Relaxed surfaces of ScN (Fm-3m)

Miller indices refer to the conventional cell with roughly a = 4.5 Å. A slab's termination, or an adsorbate's site, needn't be the most stable one. Unless it was free, the lattice is the bulk crystal's, which may come from another functional.

A (100) slab (7 N and 7 Sc atoms), relaxed in r2SCAN:
14
Lattice="3.1806 0 0 0 3.1806 0 0 0 28.394" pbc="T T F"
Sc 0 0 7.512
N 1.59 1.59 7.505
N 0 0 9.69
Sc 1.59 1.59 9.696
Sc 0 0 11.949
N 1.59 1.59 11.951
N 0 0 14.197
Sc 1.59 1.59 14.197
Sc 0 0 16.445
N 1.59 1.59 16.443
N 0 0 18.704
Sc 1.59 1.59 18.698
Sc 0 0 20.882
N 1.59 1.59 20.889

A (310) slab (30 N and 30 Sc atoms), relaxed in r2SCAN:
60
Lattice="4.498 0 0 0 14.224 0 0 0 25.568" pbc="T T F"
N 2.249 0.247 7.513
Sc 0 0.285 7.517
N 0 2.192 8.249
N 0 9.429 8.207
Sc 2.249 9.456 8.221
Sc 2.249 2.201 8.271
Sc 0 4.258 8.985
N 2.249 4.273 8.964
Sc 0 11.348 8.968
N 2.249 11.348 8.954
Sc 2.249 13.518 9.419
N 0 13.554 9.446
N 0 6.306 9.654
Sc 2.249 6.284 9.653
Sc 0 8.456 10.115
N 2.249 8.502 10.148
Sc 0 1.428 10.346
N 2.249 1.444 10.326
N 0 3.542 11.046
N 0 10.708 11.008
Sc 2.249 10.7 11.023
Sc 2.249 3.527 11.067
Sc 0 5.701 11.727
N 2.249 5.704 11.709
Sc 0 12.801 11.727
N 2.249 12.801 11.735
N 0 0.716 12.443
Sc 2.249 0.704 12.447
N 0 7.828 12.399
Sc 2.249 7.835 12.382
Sc 0 9.964 13.121
N 2.249 9.952 13.125
Sc 0 2.833 13.186
N 2.249 2.84 13.169
Sc 2.249 4.967 13.841
N 0 12.091 13.833
Sc 2.249 12.091 13.841
N 0 4.964 13.859
Sc 0 7.141 14.501
N 2.249 7.126 14.522
Sc 0 14.192 14.545
N 2.249 14.184 14.56
N 0 9.224 15.242
Sc 2.249 9.24 15.222
N 0 2.166 15.42
Sc 2.249 2.212 15.453
Sc 0 4.384 15.915
N 2.249 4.362 15.914
N 2.249 11.338 16.122
Sc 0 11.374 16.149
N 0 6.395 16.603
Sc 2.249 6.41 16.583
N 0 13.544 16.614
Sc 2.249 13.544 16.6
Sc 0 1.212 17.347
Sc 0 8.467 17.297
N 2.249 8.476 17.319
N 2.249 1.239 17.361
N 0 10.421 18.055
Sc 2.249 10.383 18.051

A (110) slab (20 N and 20 Sc atoms), relaxed in r2SCAN:
40
Lattice="4.498 0 0 0 6.3611 0 0 0 30.8029" pbc="T T F"
N 2.249 0 7.63
Sc 0 0 7.654
N 0 1.503 9.084
Sc 2.249 1.491 9.089
N 0 4.859 9.084
Sc 2.249 4.87 9.089
Sc 0 3.181 10.501
N 2.249 3.181 10.555
Sc 0 0 10.702
N 2.249 0 10.655
N 0 1.595 12.234
Sc 2.249 1.604 12.231
N 0 4.766 12.234
Sc 2.249 4.757 12.231
Sc 0 0 13.819
N 2.249 0 13.812
Sc 0 3.181 13.795
N 2.249 3.181 13.799
N 0 1.591 15.401
Sc 2.249 1.588 15.401
N 0 4.771 15.401
Sc 2.249 4.773 15.401
Sc 0 0 16.984
N 2.249 0 16.991
Sc 0 3.181 17.008
N 2.249 3.181 17.004
N 0 1.595 18.569
Sc 2.249 1.604 18.571
N 0 4.766 18.569
Sc 2.249 4.757 18.571
Sc 0 0 20.101
N 2.249 0 20.148
N 2.249 3.181 20.248
Sc 0 3.181 20.302
N 0 1.503 21.719
Sc 2.249 1.491 21.714
N 0 4.859 21.719
Sc 2.249 4.87 21.714
Sc 0 0 23.149
N 2.249 0 23.173
